Relaxed structures: amorphous Si93Zr7 oxynitride with 20% N

A learned potential made each cell by melting and quenching, and DFT then relaxed it at 0 K.

A cell of the glass, with its volume free (N12O50Si32Zr2), relaxed in r2SCAN+rVV10:
96
Lattice="11.0574 0 0 0 11.0574 0 0 0 11.0574" pbc="T T T"
O 9.709 9.04 0
Si 8.611 10.178 0.231
O 10.848 5.042 0.434
Si 5.384 5.867 0.396
Si 4.681 8.821 0.386
O 9.269 0.538 0.536
O 0.831 7.67 0.472
N 4.411 4.517 0.618
Si 2.789 4.834 0.614
N 1.888 3.346 0.732
O 4.517 7.231 0.654
Si 9.072 2.091 0.787
N 4.013 1.543 1.092
Si 0.355 3.79 1.367
N 6.709 5.397 1.447
O 7.678 2.605 1.498
O 10.403 2.558 1.556
Zr 5.568 2.961 1.634
O 7.774 9.814 1.574
O 4.477 9.799 1.663
O 2.464 5.864 1.85
Si 4.133 0.257 2.2
O 0.412 4.44 2.849
O 7.065 7.642 2.875
Si 6.398 6.165 3.022
Si 7.807 9.055 3.016
O 2.798 0.18 3.166
O 4.766 6.284 3.232
N 5.352 0.825 3.302
Si 3.146 6.05 3.303
O 5.208 3.593 3.451
O 0.215 10.762 3.52
O 9.319 8.983 3.575
O 1.258 2.219 3.872
Si 1.474 0.619 4.006
Si 1.198 3.83 4.115
N 2.758 4.574 4.136
O 2.53 7.323 4.071
O 7.008 9.972 4.092
Si 6.843 0.516 4.198
O 8.368 1.144 4.271
O 6.976 5.598 4.452
Si 10.461 9.678 4.488
Si 4.145 3.792 4.662
Si 4.63 1.032 4.935
O 0.37 8.475 4.951
O 3.681 2.308 5.184
O 0.349 4.267 5.421
Si 1.721 7.737 5.408
N 6.149 1.247 5.581
O 4.13 10.707 5.593
N 1.617 0.233 5.703
Si 9.109 1.006 5.74
O 4.904 4.624 5.821
Si 6.48 5.024 5.895
N 9.95 10.558 5.89
O 10.464 1.889 6.023
O 7.314 3.677 6.241
O 1.43 6.437 6.315
O 2.592 8.751 6.315
Si 0.183 0.536 6.543
Si 2.82 10.343 6.454
Si 0.235 5.373 6.572
Si 6.828 2.214 6.771
O 9.895 6.256 6.832
O 8.182 1.365 7.041
O 6.579 6.036 7.165
O 5.756 2.463 7.956
O 0.432 0.581 8.131
O 0.13 4.746 8.103
N 2.939 10.717 8.139
O 5.58 9.605 8.346
Si 9.992 5.871 8.46
Si 7.137 6.32 8.652
O 7.501 7.895 8.729
N 8.483 5.398 9.105
Si 4.323 10.37 9.062
Si 1.519 10.977 9.138
Si 5.16 2.209 9.436
Si 6.792 9.191 9.357
N 10.789 6.976 9.495
O 0.822 9.61 9.641
O 5.096 0.603 9.681
O 3.625 2.679 9.718
O 7.841 10.324 9.844
O 6.106 5.868 9.915
O 3.737 9.433 10.271
O 1.867 0.862 10.42
O 6.208 2.961 10.442
O 2.133 5.626 10.397
Si 11.031 8.456 10.367
O 9.083 2.949 10.46
Zr 7.753 4.325 10.75
Si 0.668 6.227 10.744
O 6.16 8.793 10.796
Si 2.796 2.072 11.035

A cell of the glass, with its volume free (N14O53Si34Zr3), relaxed in r2SCAN+rVV10:
104
Lattice="11.1614 0 0 0 11.1614 0 0 0 11.1614" pbc="T T T"
O 8.4 11.043 0.06
Si 2.864 5.49 0.541
Si 8.633 7.675 0.498
Si 9.913 3.345 0.701
O 8.573 4.406 0.73
O 6.151 1.106 0.838
O 1.757 4.323 0.834
O 2.305 10.521 0.88
N 3.828 2.553 1.022
N 10.758 10.871 1.01
O 9.311 1.998 1.307
N 9.833 6.934 1.34
Si 9.285 0.388 1.379
O 7.715 8.691 1.403
O 1.25 1.731 1.611
Si 1.101 0.092 1.707
Si 2.255 3.002 1.668
Si 5.138 1.847 1.903
O 10.612 4.232 1.867
Si 9.532 5.476 1.943
O 3.668 5.727 1.919
O 8.411 11.021 2.626
O 5.658 3.21 2.659
N 2.634 8.093 2.837
Si 7.767 9.517 2.785
O 4.819 0.739 3.047
O 2.178 3.482 3.22
Si 3.403 6.691 3.219
O 8.655 5.333 3.283
O 6.244 9.68 3.275
N 1.411 10.752 3.4
Si 2.624 9.541 3.467
O 8.741 8.799 3.836
O 4.863 6.71 3.957
Si 5.271 10.698 4.067
Si 5.835 3.283 4.272
O 2.502 5.865 4.297
O 6.851 2.044 4.418
Si 1.721 4.48 4.398
O 3.861 9.981 4.422
O 0.136 4.865 4.501
Si 8.326 4.657 4.711
O 9.082 3.232 4.795
O 10.789 7.45 4.779
Si 1.244 0.51 4.903
O 2.603 1.374 4.926
N 6.598 4.692 4.866
O 11.081 1.48 4.975
Si 9.75 8.677 5.048
O 4.489 3.117 5.144
Si 5.782 6.209 5.146
O 7.013 7.251 5.284
Si 10.704 5.991 5.483
O 10.451 10.037 5.494
O 6.045 11.08 5.454
Si 9.763 2.087 5.722
Si 7.022 1.185 5.768
O 2.065 3.772 5.813
O 8.621 0.926 5.943
Si 3.143 2.568 5.855
N 9.064 5.634 5.953
O 1.379 10.841 6.334
Si 8.083 6.985 6.461
O 9.005 8.294 6.457
O 5.098 6.367 6.642
O 0.403 5.951 6.881
O 6.505 2.132 6.961
Si 0.054 10.12 6.961
O 10.128 2.8 7.155
O 3.267 2.112 7.374
O 0.319 8.581 7.441
N 7.354 6.931 8.005
Si 0.403 7.109 8.041
Si 5.597 7.218 7.96
O 5.512 8.846 7.954
O 10.432 10.835 8.167
O 4.641 0.107 8.323
Zr 10.031 4.154 8.571
Si 3.511 1.236 8.72
Zr 6.564 2.84 8.794
O 10.084 6.488 8.757
O 1.824 6.981 8.754
N 8.15 4.218 9.117
O 4.504 6.82 9.109
Si 4.901 9.86 9.075
Si 8.501 7.168 9.286
O 7.244 1.223 9.539
O 4.521 2.407 9.494
N 2.305 0.65 9.635
Si 3.101 7.513 9.665
N 3.468 9.188 9.76
N 9.072 8.523 10.145
O 0.892 9.456 10.128
Zr 10.266 10.177 10.092
O 5.995 10.18 10.277
O 10.529 3.372 10.368
Si 2.273 10.329 10.368
O 3.665 4.726 10.515
Si 7.499 4.821 10.645
N 6.135 3.877 10.724
N 7.71 6.509 10.659
Si 6.86 0.282 10.786
Si 4.528 3.414 10.831
O 2.581 6.947 11.096

A cell of the glass, with its volume free (N12O50Si32Zr2), relaxed in r2SCAN+rVV10:
96
Lattice="10.7584 0 0 0 10.7584 0 0 0 10.7584" pbc="T T T"
N 4.744 2.06 0.048
O 0.97 4.466 0.038
Si 2.477 3.814 0.077
O 9.763 0.719 0.197
Si 6.507 8.023 0.254
O 9.732 6.044 0.409
Si 10.605 10.057 0.473
Si 5.936 0.933 0.593
O 6.181 4.263 0.555
O 9.679 8.719 0.629
Si 10.49 4.742 1.043
O 5.823 6.808 1.041
O 7.365 1.568 1.103
Si 8.994 1.74 1.2
N 9.304 3.449 1.427
O 7.077 9.042 1.369
N 5.032 10.652 1.581
N 2.774 3.359 1.675
Si 5.983 5.375 1.715
Zr 3.008 9.982 1.731
N 0.946 10.332 1.713
O 3.261 8.014 1.842
O 0.388 5.145 2.486
Si 6.063 9.662 2.486
O 7.325 5.162 2.598
O 9.315 1.061 2.725
N 4.545 5.452 2.694
Si 8.303 3.897 2.862
Si 3.663 3.971 2.855
Si 4.079 7.166 2.979
O 7.412 2.646 3.418
N 5.361 8.319 3.387
O 6.915 10.715 3.382
O 2.903 10.686 3.59
Si 7.953 1.127 3.684
Zr 0.35 10.437 3.678
O 9.427 9.44 3.858
Si 10.56 5.296 3.99
O 4.018 3.066 4.142
O 9.289 4.293 4.076
O 10.109 6.819 4.145
O 3.127 6.975 4.289
O 1.137 8.697 4.278
O 7.749 7.585 4.514
Si 9.278 8.081 4.688
Si 6.259 8.076 4.812
O 8.488 1.01 5.176
O 0.841 4.918 5.177
Si 2.209 7.951 5.208
Si 2.846 10.714 5.218
N 1.274 0.583 5.443
O 6.338 9.533 5.506
O 4.35 0.697 5.738
Si 4.298 2.664 5.72
O 5.611 6.977 5.8
O 3.113 9.203 5.792
O 5.865 2.966 5.991
O 9.633 8.385 6.265
O 1.609 7.079 6.435
Si 0.819 5.659 6.65
Si 5.592 10.452 6.558
Si 8.362 1.224 6.765
N 3.245 3.08 6.817
Si 0.602 0.869 6.99
O 9.998 5.937 6.999
O 8.231 2.815 7.127
O 6.76 5.072 7.237
Si 6.276 6.581 7.227
O 9.759 0.535 7.269
N 6.785 0.673 7.294
Si 6.745 3.492 7.276
O 0.678 2.405 7.445
Si 9.282 7.328 7.454
O 7.654 7.38 7.5
O 5.011 9.419 7.633
O 1.484 4.815 7.848
Si 2.013 3.254 7.866
O 1.676 10.754 7.907
O 5.094 6.887 8.305
O 4.396 0.977 8.454
Si 6.004 1.279 8.703
Si 4.563 8.36 8.744
N 6.113 3.019 8.804
O 9.888 7.621 8.928
O 2.954 8.553 8.943
Si 2.025 9.856 9.178
N 2.37 2.656 9.513
Si 3.521 1.459 9.75
O 6.516 0.346 9.92
O 0.647 9.594 9.898
O 5.315 8.668 10.136
Si 5.215 3.612 10.19
O 3.872 4.577 10.222
O 7.73 7.414 10.2
O 2.894 0.013 10.312
Si 9.331 7.44 10.448

A cell of the glass, with its volume free (N14O53Si34Zr3), relaxed in r2SCAN+rVV10:
104
Lattice="11.1265 0 0 0 11.1265 0 0 0 11.1265" pbc="T T T"
N 7.926 8.516 0.005
O 10.933 9.114 0.285
Si 9.326 9.442 0.287
Si 3.753 1.061 0.545
Zr 5.889 9.205 0.502
Si 7.701 6.954 0.677
Si 6.507 1.559 1.078
Si 2.048 6.43 1.183
N 6.099 7.159 1.319
O 7.069 0.006 1.396
Si 0.58 3.724 1.391
O 3.556 5.824 1.381
O 2.527 0.605 1.538
O 4.954 1.587 1.53
N 9.986 3.823 1.613
N 9.122 6.764 1.717
O 7.398 2.687 1.833
N 0.764 5.426 1.768
O 2.216 7.996 1.778
O 9.368 1.124 2.09
O 4.456 9.504 2.075
Zr 0.597 9.625 2.116
N 9.29 9.64 2.077
Si 10.16 5.476 2.175
Si 4.922 6.318 2.22
Si 8.96 2.669 2.358
O 1.366 2.754 2.436
Si 8.37 11.024 2.531
Si 1.845 1.278 2.897
Si 9.359 8.067 2.863
Si 3.421 8.588 2.883
O 5.449 5.083 3.152
N 0.666 0.189 3.374
O 4.243 7.286 3.378
N 10.959 8.165 3.429
O 9.887 5.436 3.803
O 8.188 7.97 3.932
N 7.658 0.03 3.996
O 9.126 2.934 3.957
N 2.241 9.097 3.997
O 2.917 1.332 4.183
O 3.106 4.313 4.207
Si 4.721 4.419 4.441
Si 1.151 7.817 4.436
O 5.155 2.857 4.456
O 1.543 6.285 4.556
Si 9.985 4.081 4.701
O 0.477 3.833 4.838
Si 6.418 10.647 4.838
Si 1.803 4.761 5.036
Si 4.226 1.709 5.098
O 6.268 9.118 5.275
Zr 1.045 10.557 5.297
Si 7.51 8.067 5.364
N 5.223 0.387 5.574
O 6.931 6.641 5.766
O 5 5.094 5.9
O 10.314 10.437 5.935
O 0.921 8.375 5.985
O 9.319 4.202 6.165
O 8.516 8.578 6.483
O 2.202 4.692 6.59
O 3.884 1.999 6.692
O 10.446 6.458 6.668
Si 5.692 6.301 6.751
O 1.679 0.174 6.994
Si 9.539 9.64 7.104
O 4.678 7.538 7.167
Si 4.929 0.83 7.254
Si 0.305 7.58 7.31
Si 9.896 5.092 7.381
O 6.207 1.48 8.003
Si 1.552 5.01 8.025
O 10.593 8.761 8.023
O 0.047 4.396 8.084
O 8.686 10.596 8.072
O 4.338 10.759 8.107
N 1.444 6.723 8.193
N 6.261 6.261 8.406
Si 1.388 0.624 8.526
O 8.809 5.421 8.477
O 1.632 2.21 8.67
Si 5.053 7.437 8.819
O 10.95 0.436 8.889
O 8.643 1.834 9.101
O 6.879 3.778 9.099
Si 9.387 0.401 9.206
Si 7.061 2.198 9.175
O 2.462 4.453 9.243
Si 7.384 5.305 9.219
O 2.607 8.849 9.303
O 3.853 6.586 9.514
Si 2.394 7.276 9.489
Si 3.743 10.068 9.491
O 2.372 0.003 9.632
N 5.15 8.869 9.746
Si 2.151 3.03 9.941
O 6.52 1.686 10.607
O 3.395 2.329 10.717
O 9.132 10.876 10.659
O 7.66 5.702 10.762
O 1.625 6.755 10.801
O 4.38 10.873 10.902
O 0.979 3.256 11.037

A cell of the glass, with its volume free (N12O50Si32Zr2), relaxed in r2SCAN+rVV10:
96
Lattice="11.3851 0 0 0 11.3851 0 0 0 11.3851" pbc="T T T"
O 4.145 9.835 0.205
N 4.977 2.726 0.259
O 1.652 9.731 0.39
Zr 7.325 0.996 0.528
O 5.22 7.178 0.746
N 8.627 10.919 0.894
O 5.612 0.242 1.399
Si 8.943 9.434 1.385
O 10.325 8.629 1.516
Si 4.733 10.354 1.639
O 5.539 4.741 1.657
O 7.11 2.511 1.838
Si 5.602 3.111 1.814
Si 1.635 10.453 1.799
O 0.952 0.539 1.976
Si 4.964 6.21 2.035
O 7.824 8.46 1.973
O 3.426 6.349 2.469
O 3.242 10.787 2.499
O 5.458 9.332 2.65
O 0.781 7.014 2.652
Si 11.22 8.296 2.891
O 4.67 2.734 3.051
O 6.07 6.794 3.053
Si 6.66 8.29 3.084
N 0.735 9.755 3.067
Si 2.055 6.225 3.436
Si 0.394 0.056 3.473
O 10.303 0.458 3.894
N 1.81 4.691 3.938
O 10.1 8.149 4.081
Si 3.099 11.309 4.282
N 1.561 0.539 4.611
Si 4.808 2.501 4.648
O 2.314 7.412 4.586
N 7.381 8.344 4.663
O 4.191 0.971 4.761
O 4.831 8.038 4.978
O 3.226 9.916 4.989
O 6.342 2.372 5.103
Si 9.004 8.586 5.218
Si 2.266 4.117 5.398
Si 3.323 8.357 5.362
Si 9.841 0.401 5.473
N 4.061 3.771 5.555
O 8.968 1.7 5.669
O 6.047 5.962 5.717
Si 6.186 7.572 5.686
N 9.514 10.118 5.836
O 1.516 2.743 6.052
Si 1.259 1.154 6.234
Si 5.167 4.791 6.458
O 1.914 5.273 6.521
O 9.105 7.635 6.562
N 11.124 0.421 6.662
Zr 7.491 2.526 6.697
O 3.172 8.264 6.969
O 0.819 9.322 6.955
O 6.24 8.234 7.149
Si 10.787 10.123 7.054
O 6.341 4.008 7.221
O 2.246 0.572 7.401
O 4.288 5.479 7.645
O 6.946 0.964 7.716
Si 1.901 8.55 7.914
Si 1.334 5.489 7.979
O 4.575 11.134 8.03
O 11.339 4.627 8.092
Si 9.304 7.875 8.17
O 10.104 9.302 8.337
O 8.766 3.866 8.375
O 1.295 7.1 8.362
Si 6.042 0.043 8.636
Si 3.057 11.278 8.605
Si 6.525 8.493 8.699
O 9.962 6.541 8.766
Si 9.994 4.941 8.879
Si 3.82 4.649 8.956
O 7.949 7.851 9.048
O 6.766 10.057 8.995
O 2.227 4.704 9.08
N 2.451 9.728 9.143
N 4.618 3.166 9.238
O 5.348 7.933 9.614
O 3.192 0.859 9.953
Si 8.403 3.569 10.042
O 5.802 0.794 10.09
Si 4.481 1.826 10.268
N 4.514 5.411 10.326
O 8.324 2.046 10.449
O 9.724 4.476 10.435
O 7.031 4.328 10.458
Si 5.445 4.037 10.59
Si 4.547 7.033 10.686
O 3.029 7.648 10.713
Si 2.837 9.249 10.76

A cell of the glass, with its volume free (N12O50Si31Zr3), relaxed in r2SCAN+rVV10:
96
Lattice="11.0665 0 0 0 11.0665 0 0 0 11.0665" pbc="T T T"
O 5.977 8.486 0.035
O 7.701 3.093 0.31
O 0.297 6.161 0.574
Si 10.337 3.071 0.671
O 0.76 10.146 0.669
O 0.877 3.241 0.79
O 9.814 1.497 0.928
Si 4.936 3.819 1.035
Si 2.227 2.414 1.136
O 4.81 5.458 1.098
O 3.507 3.281 1.61
O 4.256 7.775 1.63
Si 5.76 8.544 1.609
O 9.529 3.896 1.786
Si 7.795 3.696 1.919
Si 0.898 6.52 2.043
O 2.957 10.034 1.98
O 6.104 3.399 2.057
O 2.363 5.856 2.134
Si 1.384 9.685 2.125
Si 3.898 6.255 2.163
O 1.11 8.112 2.171
O 5.518 10.02 2.268
Si 9.208 1.071 2.38
O 1.854 1.449 2.36
O 7.692 5.313 2.366
O 8.48 10.723 2.492
O 6.862 7.848 2.588
Si 4.096 10.183 3.084
N 8.151 2.417 3.269
O 0.051 6.063 3.321
Si 7.642 6.554 3.366
N 10.447 1.42 3.5
N 0.941 10.38 3.649
Si 1.006 1.032 3.65
O 4.374 6.066 3.667
O 3.837 0.441 3.973
N 8.943 7.46 3.975
O 4.125 8.945 4.143
Zr 8.056 9.462 4.057
Si 9.582 2.547 4.37
O 6.746 6.091 4.65
Si 10.448 6.91 4.551
O 10.529 3.785 4.684
Si 7.206 2.02 4.818
N 6.291 0.684 4.938
O 1.492 1.775 5.013
Si 5.191 6.101 5.036
O 0.355 8.137 4.989
Si 0.146 9.728 5.049
O 9.611 10.023 5.089
O 6.565 9 5.236
O 6.373 3.33 5.336
Si 4.688 0.73 5.351
Si 4.988 8.909 5.528
N 8.676 2.06 5.744
O 10.528 5.981 5.909
N 3.953 2.191 6.093
Si 10.882 4.425 6.127
N 4.604 4.977 6.173
N 4.758 7.372 6.155
Si 2.211 2.445 6.295
Si 5.131 3.419 6.357
N 4.448 10.34 6.381
O 0.784 10.37 6.415
N 1.438 4.02 6.604
Si 9.25 2.289 7.349
O 9.938 3.772 7.278
Si 4.293 6.221 7.301
O 10.363 1.14 7.647
O 1.917 1.407 7.584
Si 0.669 0.308 7.686
O 2.731 6.279 7.684
O 5.507 3.32 7.971
Si 1.885 4.913 8.048
Si 4.606 10.211 8.013
O 4.767 8.74 8.539
O 8.24 2.325 8.639
O 2.825 3.822 8.747
O 5.104 5.902 8.753
O 4.675 0.426 8.891
O 0.734 5.531 9.032
O 0.859 10.606 9.086
Si 5.793 4.42 9.2
Zr 3.795 2.219 9.357
O 7.39 4.652 9.37
Si 8.32 3.39 9.904
O 0.58 8.122 9.919
O 9.912 3.544 10.224
Si 1.049 6.588 10.249
Zr 4.175 7.876 10.302
O 2.867 9.347 10.302
Si 1.248 9.573 10.276
N 5.066 3.498 10.43
O 2.662 6.597 10.491
O 2.716 1.632 10.865
